Relaxed crystal structures

MgSO3·5H2O (Cm), relaxed in r2SCAN+rVV10:
{"group": "Cm", "cell": {"a": 9.148, "b": 7.22, "c": 6.948, "beta": 119.48}, "sites": [["Mg", "2a", -0.0018, 0, -0.0076], ["S", "2a", 0.7398, 0, 0.4655], ["O", "2a", 0.7725, 0, 0.7006], ["O", "4b", 0.8371, 0.1676, 0.4473], ["O", "4b", 0.0716, 0.2212, 0.8744], ["O", "4b", 0.9119, 0.1987, 0.1306], ["O", "2a", 0.2317, 0, 0.2679], ["H", "4b", 1.0055, 0.2271, 0.7128], ["H", "4b", 0.1874, 0.2549, 0.9219], ["H", "4b", 0.8894, 0.1773, 0.2558], ["H", "4b", 0.9731, 0.3143, 0.164], ["H", "4b", 0.267, 0.1114, 0.3607]]}

MgSO3·5H2O (P1), relaxed in r2SCAN+rVV10:
{"group": "P1", "cell": {"a": 5.577, "b": 5.024, "c": 7.263, "alpha": 64.67, "beta": 108.14, "gamma": 108.17}, "sites": [["Mg", "1a", 0.0095, -0.0239, 0.0155], ["S", "1a", -0.3851, 0.2831, -0.3998], ["O", "1a", -0.3127, 0.1596, -0.1603], ["O", "1a", -0.29, 0.6273, -0.4675], ["O", "1a", -0.6798, 0.2594, -0.45], ["O", "1a", 0.26, 0.4015, -0.1124], ["O", "1a", -0.2331, -0.4409, 0.1234], ["O", "1a", 0.0384, -0.1493, -0.208], ["O", "1a", -0.0087, 0.0576, 0.2646], ["O", "1a", 0.3602, -0.159, 0.1604], ["H", "1a", 0.2926, 0.4214, -0.2427], ["H", "1a", 0.1814, 0.5734, -0.1445], ["H", "1a", -0.4043, -0.4889, 0.0405], ["H", "1a", -0.163, -0.622, 0.1767], ["H", "1a", 0.1504, 0.0097, -0.3057], ["H", "1a", -0.1161, -0.231, -0.298], ["H", "1a", -0.1066, -0.1213, 0.3604], ["H", "1a", 0.139, 0.1416, 0.3572], ["H", "1a", 0.4602, -0.2365, 0.3021], ["H", "1a", 0.4816, -0.0621, 0.0677]]}

MgSO3·5H2O (P1), relaxed in r2SCAN+rVV10:
{"group": "P1", "cell": {"a": 5.393, "b": 5.135, "c": 7.098, "alpha": 63.16, "beta": 103.43, "gamma": 111.82}, "sites": [["Mg", "1a", 0.0116, -0.02, 0.0075], ["S", "1a", -0.3229, 0.304, -0.3996], ["O", "1a", -0.3089, 0.1342, -0.1557], ["O", "1a", -0.3707, 0.6082, -0.4396], ["O", "1a", -0.5884, 0.125, -0.4771], ["O", "1a", 0.2864, 0.4228, -0.1221], ["O", "1a", -0.2494, -0.4527, 0.1347], ["O", "1a", 0.0498, -0.1434, -0.2197], ["O", "1a", -0.0209, 0.0764, 0.2564], ["O", "1a", 0.3371, -0.1719, 0.1647], ["H", "1a", 0.3868, 0.4975, -0.2456], ["H", "1a", 0.2042, 0.5809, -0.1498], ["H", "1a", -0.4203, -0.5118, 0.0563], ["H", "1a", -0.1716, -0.6186, 0.1828], ["H", "1a", 0.1876, -0.0099, -0.3272], ["H", "1a", -0.1175, -0.2264, -0.2954], ["H", "1a", -0.1402, -0.095, 0.3641], ["H", "1a", 0.1542, 0.1309, 0.3348], ["H", "1a", 0.4195, -0.2477, 0.3091], ["H", "1a", 0.4761, -0.0791, 0.066]]}

NiSO3·5H2O (P1), relaxed in r2SCAN+rVV10:
{"group": "P1", "cell": {"a": 5.336, "b": 5.095, "c": 7.055, "alpha": 63.44, "beta": 103.16, "gamma": 111.85}, "sites": [["Ni", "1a", 0.0128, -0.0187, 0.0065], ["S", "1a", -0.3202, 0.3021, -0.3981], ["O", "1a", -0.3089, 0.1354, -0.1521], ["O", "1a", -0.3719, 0.607, -0.4402], ["O", "1a", -0.5871, 0.1172, -0.4744], ["O", "1a", 0.2908, 0.421, -0.1159], ["O", "1a", -0.2477, -0.4487, 0.1417], ["O", "1a", 0.0455, -0.1508, -0.2168], ["O", "1a", -0.0189, 0.0853, 0.2519], ["O", "1a", 0.3308, -0.188, 0.1622], ["H", "1a", 0.3824, 0.4915, -0.2446], ["H", "1a", 0.2, 0.5739, -0.1437], ["H", "1a", -0.4156, -0.5009, 0.0554], ["H", "1a", -0.1618, -0.6068, 0.1784], ["H", "1a", 0.1857, -0.0129, -0.3243], ["H", "1a", -0.1249, -0.2283, -0.2949], ["H", "1a", -0.1386, -0.0933, 0.3581], ["H", "1a", 0.1591, 0.1354, 0.3306], ["H", "1a", 0.4119, -0.2412, 0.3082], ["H", "1a", 0.476, -0.077, 0.0649]]}

ZnSO3·5H2O (P1), relaxed in r2SCAN+rVV10:
{"group": "P1", "cell": {"a": 5.382, "b": 5.141, "c": 7.118, "alpha": 63.16, "beta": 103.42, "gamma": 111.83}, "sites": [["Zn", "1a", 0.0077, -0.0207, 0.006], ["S", "1a", -0.3232, 0.3032, -0.3987], ["O", "1a", -0.3118, 0.1382, -0.1541], ["O", "1a", -0.3712, 0.6081, -0.4421], ["O", "1a", -0.5887, 0.1213, -0.4742], ["O", "1a", 0.2938, 0.4246, -0.1193], ["O", "1a", -0.2522, -0.4566, 0.1422], ["O", "1a", 0.0469, -0.1531, -0.2188], ["O", "1a", -0.0197, 0.0827, 0.2558], ["O", "1a", 0.3342, -0.184, 0.163], ["H", "1a", 0.386, 0.4952, -0.2461], ["H", "1a", 0.2041, 0.5769, -0.1476], ["H", "1a", -0.4185, -0.5091, 0.0564], ["H", "1a", -0.1667, -0.6142, 0.1815], ["H", "1a", 0.1855, -0.0143, -0.3252], ["H", "1a", -0.1218, -0.23, -0.2964], ["H", "1a", -0.138, -0.094, 0.3617], ["H", "1a", 0.1573, 0.133, 0.3334], ["H", "1a", 0.4176, -0.2458, 0.3076], ["H", "1a", 0.4752, -0.077, 0.0645]]}

LiAl(SO3)2·10H2O (P1), relaxed in r2SCAN+rVV10:
{"group": "P1", "cell": {"a": 5.333, "b": 10.099, "c": 6.984, "alpha": 63.86, "beta": 103.53, "gamma": 111.73}, "sites": [["Al", "1a", 0.0034, -0.0158, 0.0049], ["Li", "1a", 0.0147, 0.4864, 0.0177], ["S", "1a", -0.3308, 0.1463, -0.386], ["S", "1a", -0.3056, 0.6544, -0.4039], ["O", "1a", -0.3028, 0.0494, -0.1327], ["O", "1a", -0.4028, 0.2838, -0.3995], ["O", "1a", -0.5916, 0.0461, -0.4594], ["O", "1a", 0.2468, 0.1897, -0.1071], ["O", "1a", -0.2284, -0.2178, 0.1245], ["O", "1a", 0.0359, -0.0609, -0.2213], ["O", "1a", -0.011, 0.0238, 0.2446], ["O", "1a", 0.3178, -0.0864, 0.1474], ["O", "1a", -0.2953, 0.5839, -0.1634], ["O", "1a", -0.3347, 0.8226, -0.4666], ["O", "1a", -0.5814, 0.5716, -0.4859], ["O", "1a", 0.3178, 0.7144, -0.1129], ["O", "1a", -0.2536, 0.2738, 0.1524], ["O", "1a", 0.0658, 0.413, -0.205], ["O", "1a", -0.0261, 0.5544, 0.2559], ["O", "1a", 0.3288, 0.3993, 0.1805], ["H", "1a", 0.3632, 0.2263, -0.2243], ["H", "1a", 0.1707, 0.2788, -0.1381], ["H", "1a", -0.405, -0.2478, 0.0417], ["H", "1a", -0.1504, -0.3062, 0.1817], ["H", "1a", 0.1881, -0.0041, -0.3211], ["H", "1a", -0.1275, -0.1096, -0.3043], ["H", "1a", -0.1412, -0.0605, 0.3587], ["H", "1a", 0.1628, 0.0586, 0.3231], ["H", "1a", 0.3973, -0.12, 0.2965], ["H", "1a", 0.4655, -0.0399, 0.0517], ["H", "1a", 0.3936, 0.7526, -0.2486], ["H", "1a", 0.2077, 0.7791, -0.1365], ["H", "1a", -0.4296, 0.2418, 0.0801], ["H", "1a", -0.1625, 0.2007, 0.174], ["H", "1a", 0.1962, 0.4881, -0.3156], ["H", "1a", -0.1122, 0.3847, -0.2808], ["H", "1a", -0.1403, 0.4615, 0.3564], ["H", "1a", 0.1543, 0.5741, 0.3354], ["H", "1a", 0.4169, 0.3783, 0.3243], ["H", "1a", 0.4703, 0.4574, 0.0822]]}

LiAl(SO3)2·10H2O (P1), relaxed in r2SCAN+rVV10:
{"group": "P1", "cell": {"a": 5.838, "b": 10.049, "c": 7.04, "alpha": 63.19, "beta": 80.19, "gamma": 58.04}, "sites": [["Al", "1a", 0.0126, -0.0158, 0.0015], ["Li", "1a", -0.0007, 0.4799, 0.0238], ["S", "1a", -0.3232, 0.3066, -0.4002], ["S", "1a", -0.3171, 0.8041, -0.3906], ["O", "1a", -0.2838, 0.2064, -0.1451], ["O", "1a", -0.3911, 0.4897, -0.4423], ["O", "1a", -0.5864, 0.3328, -0.4553], ["O", "1a", 0.2659, 0.0663, -0.1021], ["O", "1a", -0.2163, -0.1071, 0.1269], ["O", "1a", 0.0544, -0.082, -0.2181], ["O", "1a", -0.0047, 0.0293, 0.2406], ["O", "1a", 0.3254, -0.2462, 0.1475], ["O", "1a", -0.3258, 0.7308, -0.1504], ["O", "1a", -0.3135, 0.9735, -0.448], ["O", "1a", -0.6035, 0.8779, -0.4811], ["O", "1a", 0.2835, 0.5624, -0.1222], ["O", "1a", -0.2737, 0.4051, 0.1518], ["O", "1a", 0.0398, 0.3855, -0.199], ["O", "1a", -0.0295, 0.5647, 0.2621], ["O", "1a", 0.3239, 0.2344, 0.1807], ["H", "1a", 0.3647, 0.0542, -0.2256], ["H", "1a", 0.17, 0.1977, -0.1342], ["H", "1a", -0.4032, -0.0429, 0.0669], ["H", "1a", -0.1419, -0.2362, 0.1808], ["H", "1a", 0.2008, -0.09, -0.3265], ["H", "1a", -0.1076, -0.0534, -0.2957], ["H", "1a", -0.1256, 0.0037, 0.3544], ["H", "1a", 0.1689, -0.0186, 0.3189], ["H", "1a", 0.398, -0.327, 0.2971], ["H", "1a", 0.4712, -0.2765, 0.0517], ["H", "1a", 0.3777, 0.555, -0.2495], ["H", "1a", 0.2039, 0.6817, -0.1442], ["H", "1a", -0.4329, 0.4534, 0.06], ["H", "1a", -0.1718, 0.2821, 0.1883], ["H", "1a", 0.1702, 0.396, -0.3074], ["H", "1a", -0.1327, 0.4406, -0.28], ["H", "1a", -0.1483, 0.5324, 0.364], ["H", "1a", 0.1515, 0.4875, 0.3408], ["H", "1a", 0.4243, 0.1643, 0.3208], ["H", "1a", 0.4568, 0.2367, 0.0775]]}

LiAl(SO3)2·10H2O (P1), relaxed in r2SCAN+rVV10:
{"group": "P1", "cell": {"a": 5.799, "b": 10.091, "c": 6.542, "alpha": 107.04, "beta": 102.4, "gamma": 58.24}, "sites": [["Al", "1a", 0.0126, -0.0179, -0.0014], ["Li", "1a", 0, 0.4926, 0.0244], ["S", "1a", -0.3046, 0.0973, -0.4048], ["S", "1a", -0.3327, 0.6223, -0.3849], ["O", "1a", -0.2851, 0.1268, -0.1509], ["O", "1a", -0.3333, 0.2501, -0.441], ["O", "1a", -0.5807, 0.112, -0.4752], ["O", "1a", 0.2672, 0.0096, -0.1092], ["O", "1a", -0.2264, -0.0383, 0.1285], ["O", "1a", 0.0444, -0.1951, -0.2176], ["O", "1a", -0.0055, 0.1506, 0.2419], ["O", "1a", 0.3205, -0.1711, 0.145], ["O", "1a", -0.3214, 0.6562, -0.1419], ["O", "1a", -0.3958, 0.7833, -0.4316], ["O", "1a", -0.6021, 0.6204, -0.4629], ["O", "1a", 0.2926, 0.4977, -0.1208], ["O", "1a", -0.2716, 0.4843, 0.1559], ["O", "1a", 0.0618, 0.2831, -0.1917], ["O", "1a", -0.036, 0.7018, 0.2568], ["O", "1a", 0.3169, 0.3307, 0.1918], ["H", "1a", 0.3721, -0.0676, -0.2351], ["H", "1a", 0.1831, 0.1236, -0.1354], ["H", "1a", -0.4074, -0.0121, 0.0584], ["H", "1a", -0.1499, -0.141, 0.1795], ["H", "1a", 0.2026, -0.2704, -0.3279], ["H", "1a", -0.1268, -0.1918, -0.2914], ["H", "1a", -0.1289, 0.1835, 0.3544], ["H", "1a", 0.1687, 0.1389, 0.3204], ["H", "1a", 0.3921, -0.1707, 0.2952], ["H", "1a", 0.4714, -0.2481, 0.0473], ["H", "1a", 0.3897, 0.4319, -0.2495], ["H", "1a", 0.2, 0.6068, -0.1395], ["H", "1a", -0.4301, 0.4849, 0.0654], ["H", "1a", -0.1702, 0.3823, 0.1965], ["H", "1a", 0.1903, 0.242, -0.3021], ["H", "1a", -0.1078, 0.2927, -0.2742], ["H", "1a", -0.1552, 0.7199, 0.3598], ["H", "1a", 0.1451, 0.6668, 0.3344], ["H", "1a", 0.4175, 0.3312, 0.331], ["H", "1a", 0.4504, 0.2772, 0.0862]]}

LiAl(SO3)2·10H2O (P1), relaxed in r2SCAN+rVV10:
{"group": "P1", "cell": {"a": 5.36, "b": 10.041, "c": 6.717, "alpha": 111.68, "beta": 84.66, "gamma": 112.62}, "sites": [["Al", "1a", -0.0096, -0.0112, 0.0022], ["Li", "1a", 0.0307, 0.4967, 0.0035], ["S", "1a", -0.3246, -0.0538, -0.384], ["S", "1a", -0.3063, 0.4333, -0.4222], ["O", "1a", -0.308, -0.0189, -0.1306], ["O", "1a", -0.3829, 0.0814, -0.3938], ["O", "1a", -0.5861, -0.1927, -0.4616], ["O", "1a", 0.2385, 0.1378, -0.1058], ["O", "1a", -0.2403, -0.1491, 0.1311], ["O", "1a", 0.0365, -0.1798, -0.2159], ["O", "1a", -0.0433, 0.1583, 0.2544], ["O", "1a", 0.3018, 0.0117, 0.1586], ["O", "1a", -0.3152, 0.4619, -0.1865], ["O", "1a", -0.3455, 0.5761, -0.4406], ["O", "1a", -0.5787, 0.2972, -0.5297], ["O", "1a", 0.3192, 0.6557, -0.1139], ["O", "1a", -0.24, 0.3501, 0.1156], ["O", "1a", 0.0891, 0.3084, -0.2192], ["O", "1a", -0.0266, 0.6913, 0.2489], ["O", "1a", 0.336, 0.495, 0.1741], ["H", "1a", 0.3665, 0.1133, -0.2174], ["H", "1a", 0.1736, 0.2126, -0.1412], ["H", "1a", -0.4156, -0.2258, 0.0482], ["H", "1a", -0.1592, -0.2065, 0.1824], ["H", "1a", 0.1893, -0.174, -0.3195], ["H", "1a", -0.1276, -0.2771, -0.2987], ["H", "1a", -0.1622, 0.1264, 0.3627], ["H", "1a", 0.1329, 0.2378, 0.3322], ["H", "1a", 0.3766, 0.1101, 0.2841], ["H", "1a", 0.4498, 0.0025, 0.0614], ["H", "1a", 0.4085, 0.6201, -0.2469], ["H", "1a", 0.2211, 0.7114, -0.1414], ["H", "1a", -0.4295, 0.2893, 0.0741], ["H", "1a", -0.174, 0.2941, 0.1732], ["H", "1a", 0.21, 0.3109, -0.3402], ["H", "1a", -0.0972, 0.2416, -0.2783], ["H", "1a", -0.1405, 0.6396, 0.3423], ["H", "1a", 0.1516, 0.7471, 0.3248], ["H", "1a", 0.4294, 0.5358, 0.3135], ["H", "1a", 0.4712, 0.4888, 0.0676]]}

MgSO3·5H2O (P1), relaxed in r2SCANh:
{"group": "P1", "cell": {"a": 5.438, "b": 5.195, "c": 7.173, "alpha": 62.55, "beta": 104.15, "gamma": 111.83}, "sites": [["Mg", "1a", 0.0102, -0.0207, 0.0062], ["S", "1a", -0.3285, 0.3035, -0.3975], ["O", "1a", -0.309, 0.1338, -0.1554], ["O", "1a", -0.3699, 0.6058, -0.4378], ["O", "1a", -0.5947, 0.1302, -0.4725], ["O", "1a", 0.283, 0.4214, -0.1231], ["O", "1a", -0.2459, -0.4531, 0.1333], ["O", "1a", 0.0471, -0.143, -0.2184], ["O", "1a", -0.0194, 0.0686, 0.2562], ["O", "1a", 0.3396, -0.1651, 0.1625], ["H", "1a", 0.382, 0.4952, -0.2442], ["H", "1a", 0.2035, 0.5786, -0.151], ["H", "1a", -0.4161, -0.5108, 0.0566], ["H", "1a", -0.1695, -0.6176, 0.1818], ["H", "1a", 0.1827, -0.0093, -0.3237], ["H", "1a", -0.1174, -0.2253, -0.2939], ["H", "1a", -0.1375, -0.0993, 0.362], ["H", "1a", 0.1527, 0.1224, 0.3357], ["H", "1a", 0.4202, -0.2457, 0.3062], ["H", "1a", 0.4759, -0.0754, 0.0654]]}

MgSO3·5H2O (P-1), relaxed in r2SCAN+rVV10:
{"group": "P-1", "cell": {"a": 6.107, "b": 10.144, "c": 5.817, "alpha": 83.83, "beta": 105.22, "gamma": 102.51}, "sites": [["Mg", "1a", 0, 0, 0], ["Mg", "1e", 0.5, 0.5, 0], ["S", "2i", 0.0363, 0.303, 0.6868], ["O", "2i", 0.95, 0.1532, 0.7319], ["O", "2i", 0.2927, 0.3314, 0.824], ["O", "2i", 0.0453, 0.3188, 0.424], ["O", "2i", 0.812, 0.0814, 0.1749], ["O", "2i", 0.3019, 0.1159, 0.1771], ["O", "2i", 0.4489, 0.4035, 0.3177], ["O", "2i", 0.7731, 0.4087, 0.0331], ["O", "2i", 0.4692, 0.134, 0.6532], ["H", "2i", 0.8941, 0.1455, 0.2962], ["H", "2i", 0.6971, 0.0161, 0.2404], ["H", "2i", 0.345, 0.2036, 0.0994], ["H", "2i", 0.3621, 0.1258, 0.35], ["H", "2i", 0.2992, 0.3663, 0.3615], ["H", "2i", 0.566, 0.4097, 0.4661], ["H", "2i", 0.8489, 0.398, 0.9105], ["H", "2i", 0.864, 0.3733, 0.1848], ["H", "2i", 0.6349, 0.1354, 0.713], ["H", "2i", 0.4324, 0.2042, 0.7312]]}

MgSO3·5H2O (P1), relaxed in r2SCAN+rVV10:
{"group": "P1", "cell": {"a": 5.537, "b": 5.053, "c": 6.653, "alpha": 70.72, "beta": 97.71, "gamma": 97.79}, "sites": [["Mg", "1a", 0.0184, 0.0274, 0.0152], ["S", "1a", -0.3947, 0.3079, -0.376], ["O", "1a", -0.2592, 0.2633, -0.1531], ["O", "1a", -0.5308, 0.5652, -0.4159], ["O", "1a", -0.1897, 0.404, -0.5298], ["O", "1a", 0.2563, 0.3877, -0.0218], ["O", "1a", -0.2011, -0.3391, 0.0433], ["O", "1a", 0.1068, 0.0105, -0.2717], ["O", "1a", -0.1168, -0.0033, 0.2952], ["O", "1a", 0.3266, -0.1922, 0.1733], ["H", "1a", 0.3253, 0.4743, -0.1593], ["H", "1a", 0.279, 0.5298, 0.0508], ["H", "1a", -0.2339, -0.4564, 0.1881], ["H", "1a", -0.2196, -0.4621, -0.0468], ["H", "1a", 0.0423, 0.1776, -0.3787], ["H", "1a", 0.2677, 0.0042, -0.3131], ["H", "1a", -0.1516, 0.1327, 0.3612], ["H", "1a", -0.1316, -0.19, 0.4023], ["H", "1a", 0.3652, -0.282, 0.3306], ["H", "1a", 0.4775, -0.08, 0.1256]]}

MgSO3·5H2O (P1), relaxed in r2SCAN+rVV10:
{"group": "P1", "cell": {"a": 5.442, "b": 5.126, "c": 6.801, "alpha": 112.01, "beta": 83.85, "gamma": 112.95}, "sites": [["Mg", "1a", 0.0081, 0.0078, -0.0014], ["S", "1a", -0.3093, -0.0977, -0.4035], ["O", "1a", -0.3111, -0.0333, -0.162], ["O", "1a", -0.3542, 0.1746, -0.4194], ["O", "1a", -0.5705, -0.3702, -0.4965], ["O", "1a", 0.2882, 0.3193, -0.1218], ["O", "1a", -0.2497, -0.2935, 0.1252], ["O", "1a", 0.0709, -0.3554, -0.2233], ["O", "1a", -0.0433, 0.3645, 0.2619], ["O", "1a", 0.3261, 0.0469, 0.1677], ["H", "1a", 0.3987, 0.2594, -0.243], ["H", "1a", 0.2156, 0.4515, -0.1507], ["H", "1a", -0.4238, -0.4332, 0.0531], ["H", "1a", -0.1816, -0.4065, 0.1776], ["H", "1a", 0.2077, -0.345, -0.3348], ["H", "1a", -0.0985, -0.5269, -0.2935], ["H", "1a", -0.1574, 0.2871, 0.3668], ["H", "1a", 0.128, 0.5094, 0.3381], ["H", "1a", 0.4019, 0.2228, 0.2971], ["H", "1a", 0.4695, 0.0315, 0.0696]]}
